Relaxed structures from a DFT study of a stack of Si3N4 on the polar faces of GaN

They can include metastable forms and reference structures, such as a clean host or a free molecule. Learned potentials proposed many of the starting structures, and made any amorphous part.

A periodic cell (Ga75H21N146Si50), relaxed in r2SCAN:
292
Lattice="11.4786 0 0 -0.4415 11.4701 0 -0.2932 -0.2245 23.9293" pbc="T T T"
H 7.245 10.302 0.022
N 10.16 1.232 0.445
N 0.033 6.63 0.545
N 9.184 4.405 0.687
N 1.686 0.433 0.84
N 6.993 1.966 0.797
N 3.839 2.714 0.84
N 0.762 3.567 0.837
N 6.132 4.981 0.765
N 2.167 8.857 0.83
N 10.539 9.636 0.782
N 4.303 11.092 0.782
N 3.058 5.777 0.864
N 8.304 7.356 0.927
N 5.265 8.079 0.893
N 7.418 10.405 1.011
Ga 8.738 2.499 1.252
Ga 10.135 7.84 1.347
Ga 9.233 10.973 1.317
Ga 6.529 0.274 1.448
Ga 0.403 1.679 1.359
Ga 5.692 3.172 1.409
Ga 10.951 4.875 1.42
Ga 4.752 6.262 1.414
Ga 1.784 7.03 1.365
Ga 0.842 10.183 1.385
Ga 3.372 0.902 1.455
Ga 2.584 4.087 1.465
Ga 7.846 5.561 1.46
Ga 3.917 9.339 1.492
Ga 6.999 8.615 1.558
N 0.356 1.742 3.336
N 8.796 2.505 3.269
N 10.967 4.833 3.34
N 10.106 7.848 3.31
N 9.22 10.938 3.297
N 6.533 0.197 3.401
N 3.474 0.949 3.405
N 5.654 3.261 3.369
N 2.57 4.003 3.407
N 7.875 5.55 3.38
N 4.815 6.318 3.384
N 1.693 7.09 3.351
N 3.909 9.365 3.411
N 0.815 10.124 3.36
N 7.002 8.613 3.462
Ga 1.681 0.451 3.988
Ga 10.092 1.238 3.991
Ga 7.012 1.997 3.96
Ga 3.901 2.735 4.028
Ga 0.803 3.51 3.998
Ga 9.211 4.268 3.982
Ga 6.102 5.03 4.02
Ga 3.024 5.808 3.983
Ga -0.052 6.603 4.016
Ga 8.352 7.336 4.016
Ga 2.122 8.863 4.021
Ga 10.531 9.647 3.975
Ga 7.456 10.428 4.006
Ga 5.229 8.084 4.057
Ga 4.344 11.158 4.055
N 7.007 1.988 5.931
N 9.215 4.275 5.933
N 3.022 5.806 5.947
N 10.529 9.648 5.935
N 1.687 0.458 5.96
N 10.093 1.224 5.955
N 3.902 2.744 5.978
N 0.809 3.511 5.953
N 6.115 5.033 5.961
N -0.066 6.583 5.962
N 8.344 7.345 5.957
N 5.227 8.096 5.991
N 2.13 8.876 5.969
N 7.454 10.415 5.958
N 4.343 11.16 5.999
Ga 6.56 0.209 6.598
Ga 3.446 0.966 6.621
Ga 0.38 1.732 6.624
Ga 8.763 2.493 6.586
Ga 5.673 3.244 6.592
Ga 2.577 4.024 6.6
Ga 10.98 4.789 6.591
Ga 7.884 5.553 6.563
Ga 4.784 6.3 6.6
Ga 1.712 7.086 6.594
Ga 10.103 7.879 6.601
Ga 7.004 8.626 6.576
Ga 3.894 9.372 6.612
Ga 0.809 10.152 6.62
Ga 9.216 10.912 6.609
N 8.759 2.498 8.538
N 5.667 3.237 8.543
N 10.993 4.791 8.543
N 7.88 5.566 8.5
N 4.789 6.289 8.546
N 1.718 7.089 8.535
N 6.997 8.628 8.52
N 6.548 0.195 8.56
N 3.446 0.968 8.577
N 0.389 1.728 8.597
N 2.577 4.019 8.558
N 10.11 7.905 8.55
N 3.892 9.357 8.551
N 0.817 10.149 8.592
N 9.215 10.91 8.57
Ga 9.205 4.301 9.129
Ga -0.054 6.602 9.139
Ga 8.335 7.355 9.121
Ga 5.234 8.083 9.14
Ga 10.087 1.228 9.196
Ga 6.993 1.98 9.188
Ga 3.898 2.751 9.217
Ga 0.834 3.515 9.242
Ga 6.129 5.018 9.157
Ga 3.013 5.801 9.199
Ga 2.134 8.86 9.223
Ga 7.444 10.398 9.188
Ga 4.318 11.142 9.176
Ga 1.707 0.443 9.284
Ga 10.546 9.68 9.284
N 8.346 7.377 11.036
N 10.064 1.243 11.136
N 9.199 4.341 11.052
N 6.142 4.985 11.108
N 3.006 5.802 11.145
N -0.058 6.635 11.058
N 5.246 8.047 11.076
N 4.278 11.094 11.112
N 6.994 1.961 11.157
N 3.896 2.757 11.172
N 0.828 3.528 11.24
N 2.146 8.833 11.18
N 7.43 10.394 11.156
N 1.719 0.429 11.267
N 10.555 9.743 11.318
Ga 6.477 0.155 11.715
Ga 8.774 2.565 11.698
Ga 10.961 4.868 11.654
Ga 7.872 5.623 11.716
Ga 4.798 6.252 11.705
Ga 10.093 7.898 11.732
Ga 6.999 8.587 11.703
Ga 5.669 3.218 11.775
Ga 1.676 7.051 11.817
Ga 3.933 9.283 11.751
Ga 3.491 0.965 11.864
Ga 0.351 1.712 11.854
Ga 2.604 4.053 11.924
Ga 9.128 11 11.868
Ga 0.93 10.104 12.011
H 3.769 1.119 13.445
H 0.208 1.519 13.391
N 6.103 -0.012 13.546
N 8.946 2.948 13.551
N 10.794 5.198 13.586
N 8.082 5.774 13.633
N 5.013 6.099 13.601
N 9.998 7.818 13.63
N 6.984 8.28 13.593
N 1.403 7.123 13.74
N 4.06 8.677 13.743
N 2.952 4.271 13.799
N 9.027 -0.012 13.932
N 5.58 3.13 13.864
H -0.014 4.533 14.004
N 1.568 9.811 13.96
H 6.552 3.378 14.087
Si 9.151 4.57 14.082
Si 8.402 7.417 14.149
H 4.264 9.615 14.125
Si 5.497 7.606 14.195
Si -0.217 6.834 14.266
Si 4.558 4.644 14.355
H 0.447 2.655 14.452
Si 2.385 8.332 14.482
H 9.325 10.961 14.481
Si 5.596 1.321 14.572
Si 6.96 11.166 14.617
Si 8.835 1.709 14.71
N 0.551 3.394 15.152
N 7.255 1.366 15.276
Si 2.175 3.899 15.267
Si 0.894 10.592 15.253
N 1.52 0.799 15.505
N 9.204 4.323 15.749
N 10.669 10.637 15.679
N 3.367 2.73 15.848
N 4.655 0.449 15.903
N 10.096 1.83 15.909
N 5.694 7.642 15.906
N 8.47 7.853 15.857
N 6.59 10.166 15.927
N -0.386 6.784 16.016
N 4.711 4.824 16.087
Si 10.613 3.454 16.174
N 2.805 8.035 16.17
Si -0.104 0.798 16.282
Si 3.02 1.168 16.279
H 9.044 5.113 16.361
N 1.954 5.248 16.397
Si 7.039 8.581 16.443
Si 9.806 7.579 16.899
Si 4.376 7.92 16.902
N 1.289 10.021 16.896
Si 5.272 10.857 16.919
Si 4.539 3.332 16.98
H 6.423 2.051 17.063
Si 3.449 5.385 17.202
Si 0.502 5.746 17.154
Si -0.363 10.191 17.3
N 4.249 9.569 17.532
N 11.074 4.202 17.614
Si 2.512 9.16 17.603
N 5.696 2.352 17.719
H 6.812 6.038 17.839
N 2.593 1.343 17.928
N 10.304 8.909 17.942
N -0.144 0.309 18.005
N 9.398 6.428 18.09
N 4.065 6.69 18.102
N 6.856 0.112 18.173
N 3.497 3.993 18.198
N 7.087 8.759 18.155
H 2.048 0.602 18.341
N 0.607 6.74 18.59
H 8.744 2.13 18.652
Si 7.928 5.983 18.797
Si 2.672 2.723 18.936
Si 7.373 10.352 18.882
N 9.644 2.197 19.122
Si 10.063 3.878 19.053
Si 5.916 1.266 19.152
N 8.356 4.418 19.337
N 2.109 8.843 19.338
Si 10.364 0.677 19.421
Si 10.568 6.504 19.374
N 8.98 10.664 19.506
Si 10.112 9.288 19.646
Si 6.504 8.117 19.722
Si 4.279 6.269 19.826
Si 1.607 7.261 19.944
N 4.979 -0.073 19.953
N 1.298 3.02 19.965
N 3.812 2.294 20.123
N 10.929 4.969 20.077
N 5.43 4.894 20.168
N 7.5 6.853 20.25
N 2.567 5.852 20.274
N 9.901 7.763 20.32
N 4.896 7.916 20.275
N 6.641 9.747 20.32
N 6.401 2.466 20.37
Si 7.117 4.029 20.438
N 2.143 0.312 20.51
Si 1.125 4.646 20.614
N -0.027 9.882 20.6
Si 1.719 10.057 20.586
Si 3.777 0.734 20.798
Si 4.896 3.361 20.757
Si 4.782 9.73 20.806
N 10.989 0.93 21.137
Si 1.131 1.591 21.056
H -0.387 10.695 21.116
Si 8.696 7.366 21.473
H 0.166 8.227 21.524
N 0.707 7.362 21.565
N 3.139 9.87 21.68
Si 7.262 10.089 21.919
N 8.364 0.28 22.149
N 7.365 4.296 22.176
N 0.775 4.825 22.323
N 8.207 8.74 22.323
N 4.518 3.632 22.415
N 9.548 6.021 22.365
N 5.531 10.141 22.407
H 7.564 0.819 22.502
N 4.079 0.934 22.475
Si 9.804 1.255 22.501
N 1.676 2.296 22.539
N 10.121 3.03 22.522
H 5.497 6.117 22.564
Si -0.161 6.233 22.651
Si 8.97 4.392 22.839
Si 5.788 4.719 22.944
Si 3.429 2.401 23.048
Si 0.381 3.348 23.045
Si 4.052 10.823 22.961
H 1.932 8.631 23.738
H 10.174 9.396 23.691
H 7.957 7.286 23.845
H 5.01 7.91 23.803

A periodic cell (Ga75H21N146Si50), relaxed in HSE06:
292
Lattice="11.4786 0 0 -0.4415 11.4701 0 -0.2932 -0.2245 23.9293" pbc="T T T"
H 7.247 10.299 0.023
N 10.162 1.232 0.445
N 0.03 6.63 0.538
N 9.185 4.405 0.683
N 6.995 1.965 0.816
N 3.84 2.714 0.837
N 0.763 3.567 0.833
N 6.133 4.981 0.761
N 2.167 8.858 0.837
N 10.539 9.636 0.791
N 4.305 11.088 0.776
N 1.687 0.433 0.86
N 3.057 5.777 0.884
N 8.307 7.358 0.929
N 5.266 8.079 0.9
N 7.418 10.402 1.011
Ga 8.74 2.5 1.253
Ga 9.232 10.973 1.32
Ga 6.531 0.27 1.45
Ga 0.404 1.682 1.36
Ga 5.692 3.173 1.409
Ga 10.952 4.875 1.414
Ga 4.754 6.261 1.417
Ga 1.781 7.03 1.367
Ga 10.136 7.84 1.352
Ga 0.841 10.183 1.395
Ga 3.377 0.902 1.453
Ga 2.583 4.083 1.466
Ga 7.847 5.562 1.456
Ga 3.918 9.338 1.494
Ga 7 8.615 1.563
N 0.355 1.743 3.338
N 8.798 2.506 3.271
N 10.968 4.833 3.336
N 10.106 7.846 3.314
N 9.22 10.938 3.3
N 6.534 0.195 3.403
N 3.477 0.948 3.405
N 5.654 3.261 3.37
N 2.57 4 3.408
N 7.876 5.55 3.378
N 4.817 6.317 3.387
N 1.691 7.09 3.353
N 3.91 9.364 3.414
N 0.814 10.123 3.367
N 7.004 8.612 3.466
Ga 1.683 0.452 3.985
Ga 10.092 1.237 3.993
Ga 7.013 1.996 3.956
Ga 3.902 2.734 4.028
Ga 0.802 3.51 3.998
Ga 9.212 4.268 3.981
Ga 6.103 5.029 4.021
Ga 3.024 5.806 3.98
Ga -0.052 6.601 4.017
Ga 8.352 7.334 4.018
Ga 2.122 8.861 4.023
Ga 10.53 9.647 3.978
Ga 7.456 10.427 4.009
Ga 5.23 8.083 4.059
Ga 4.344 11.157 4.057
N 7.008 1.986 5.93
N 9.215 4.274 5.933
N 3.022 5.804 5.947
N 10.528 9.646 5.938
N 1.688 0.457 5.96
N 10.093 1.222 5.957
N 3.902 2.742 5.979
N 0.808 3.51 5.954
N 6.116 5.032 5.963
N -0.066 6.582 5.964
N 8.343 7.343 5.959
N 5.227 8.095 5.993
N 2.13 8.874 5.972
N 7.454 10.413 5.961
N 4.343 11.158 6.001
Ga 6.56 0.208 6.599
Ga 3.446 0.964 6.621
Ga 0.38 1.731 6.622
Ga 8.763 2.492 6.585
Ga 5.674 3.242 6.591
Ga 2.577 4.023 6.598
Ga 10.979 4.788 6.591
Ga 7.884 5.552 6.565
Ga 4.783 6.298 6.599
Ga 1.712 7.084 6.594
Ga 10.103 7.876 6.602
Ga 7.004 8.624 6.578
Ga 3.895 9.37 6.613
Ga 0.809 10.15 6.619
Ga 9.216 10.91 6.611
N 8.758 2.496 8.538
N 5.667 3.236 8.543
N 10.992 4.79 8.543
N 7.88 5.564 8.502
N 4.788 6.287 8.547
N 1.717 7.086 8.536
N 6.997 8.626 8.523
N 6.548 0.193 8.561
N 3.446 0.965 8.577
N 0.389 1.727 8.595
N 2.578 4.018 8.557
N 10.108 7.902 8.552
N 3.892 9.355 8.553
N 0.816 10.146 8.591
N 9.214 10.908 8.572
Ga 9.205 4.299 9.129
Ga -0.054 6.599 9.14
Ga 8.334 7.353 9.122
Ga 5.234 8.08 9.142
Ga 10.086 1.227 9.193
Ga 6.993 1.978 9.188
Ga 3.897 2.749 9.215
Ga 0.834 3.514 9.239
Ga 6.128 5.015 9.158
Ga 3.013 5.799 9.2
Ga 2.133 8.857 9.221
Ga 7.443 10.396 9.19
Ga 4.32 11.139 9.177
Ga 1.707 0.44 9.28
Ga 10.546 9.677 9.284
N 8.344 7.374 11.037
N 10.063 1.241 11.134
N 9.199 4.337 11.053
N 6.142 4.981 11.109
N 3.005 5.801 11.146
N -0.06 6.632 11.06
N 5.246 8.042 11.079
N 4.28 11.088 11.114
N 6.993 1.96 11.156
N 3.896 2.755 11.17
N 0.83 3.527 11.235
N 2.145 8.83 11.179
N 7.429 10.392 11.161
N 1.717 0.424 11.26
N 10.553 9.739 11.318
Ga 6.476 0.155 11.718
Ga 8.774 2.562 11.698
Ga 10.961 4.865 11.653
Ga 7.872 5.619 11.716
Ga 4.798 6.247 11.708
Ga 10.09 7.893 11.734
Ga 6.998 8.582 11.706
Ga 3.931 9.277 11.748
Ga 0.354 1.711 11.844
Ga 5.666 3.214 11.774
Ga 1.674 7.05 11.817
Ga 3.49 0.959 11.859
Ga 2.606 4.051 11.922
Ga 9.128 10.999 11.863
Ga 0.929 10.102 12.006
H 3.742 1.11 13.443
H 0.213 1.519 13.388
N 6.109 0.009 13.553
N 8.947 2.946 13.55
N 10.798 5.193 13.587
N 8.086 5.767 13.632
N 5.016 6.088 13.604
N 9.992 7.809 13.63
N 6.981 8.268 13.595
N 1.396 7.127 13.74
N 4.056 8.669 13.742
N 2.949 4.272 13.801
N 9.026 -0.004 13.94
N 5.576 3.124 13.873
H -0.015 4.53 14.009
N 1.565 9.81 13.96
H 6.545 3.377 14.091
Si 9.157 4.567 14.078
H 4.264 9.602 14.126
Si 8.398 7.407 14.151
Si 5.493 7.597 14.194
Si -0.222 6.83 14.265
Si 4.552 4.637 14.361
H 0.456 2.652 14.464
Si 2.381 8.333 14.482
H 9.323 10.972 14.488
Si 5.609 1.333 14.586
Si 6.961 11.178 14.624
Si 8.842 1.713 14.714
N 0.557 3.395 15.158
N 7.263 1.372 15.288
Si 2.178 3.907 15.273
Si 0.899 10.593 15.256
N 1.526 0.799 15.511
N 9.209 4.319 15.744
N 10.677 10.644 15.678
N 3.369 2.738 15.848
N 4.661 0.463 15.904
N 10.107 1.833 15.908
N 5.692 7.643 15.905
N 8.466 7.849 15.857
N 6.589 10.17 15.927
N -0.392 6.78 16.014
N 4.701 4.826 16.091
Si 10.618 3.456 16.172
N 2.805 8.037 16.171
Si -0.094 0.8 16.282
Si 3.025 1.175 16.28
H 9.048 5.105 16.357
N 1.948 5.25 16.404
Si 7.036 8.583 16.437
Si 9.804 7.577 16.898
Si 4.377 7.924 16.9
N 1.289 10.022 16.895
Si 5.274 10.862 16.918
Si 4.532 3.336 16.985
H 6.412 2.045 17.066
Si 3.443 5.39 17.205
Si 0.491 5.747 17.154
Si -0.362 10.193 17.298
N 4.246 9.574 17.521
N 11.069 4.21 17.613
Si 2.512 9.159 17.597
N 5.686 2.349 17.719
H 6.811 6.047 17.844
N 2.592 1.353 17.926
N 10.302 8.909 17.935
N -0.142 0.31 18.003
N 9.401 6.427 18.091
N 4.062 6.695 18.101
N 6.844 0.116 18.174
N 3.499 3.999 18.205
N 7.083 8.765 18.151
H 2.046 0.612 18.337
N 0.604 6.744 18.586
H 8.741 2.14 18.683
Si 7.931 5.988 18.799
Si 2.678 2.724 18.94
Si 7.368 10.358 18.876
N 9.654 2.205 19.12
Si 10.064 3.887 19.051
Si 5.901 1.274 19.152
N 8.358 4.424 19.341
N 2.112 8.842 19.332
Si 10.368 0.681 19.419
Si 10.569 6.51 19.375
N 8.979 10.67 19.496
Si 10.109 9.294 19.635
Si 6.504 8.121 19.716
Si 4.278 6.273 19.822
Si 1.604 7.262 19.935
N 4.981 -0.073 19.953
N 1.307 3.027 19.969
N 3.824 2.285 20.117
N 10.934 4.975 20.076
N 5.428 4.899 20.177
N 7.5 6.856 20.248
N 2.565 5.858 20.269
N 9.897 7.771 20.317
N 4.897 7.921 20.268
N 6.642 9.749 20.315
N 6.401 2.476 20.363
Si 7.112 4.043 20.438
N 2.142 0.316 20.503
Si 1.129 4.655 20.612
N -0.024 9.887 20.582
Si 1.721 10.06 20.572
Si 3.776 0.725 20.8
Si 4.899 3.359 20.757
Si 4.785 9.736 20.799
N 10.994 0.932 21.137
Si 1.135 1.598 21.053
H -0.381 10.698 21.099
N 0.696 7.358 21.547
Si 8.693 7.369 21.468
H 0.151 8.218 21.496
N 3.143 9.885 21.666
Si 7.265 10.088 21.913
N 8.374 0.274 22.152
N 7.365 4.298 22.174
N 0.775 4.826 22.321
N 8.201 8.737 22.321
N 4.519 3.627 22.413
N 9.546 6.022 22.36
N 5.533 10.144 22.398
H 7.571 0.817 22.486
N 4.075 0.933 22.475
Si 9.81 1.253 22.505
N 1.677 2.299 22.538
N 10.123 3.028 22.524
H 5.491 6.113 22.563
Si -0.167 6.231 22.642
Si 8.971 4.392 22.837
Si 5.787 4.716 22.939
Si 3.429 2.401 23.045
Si 0.381 3.349 23.041
Si 4.056 10.824 22.954
H 1.929 8.635 23.747
H 10.177 9.396 23.702
H 7.963 7.292 23.849
H 5.013 7.908 23.812
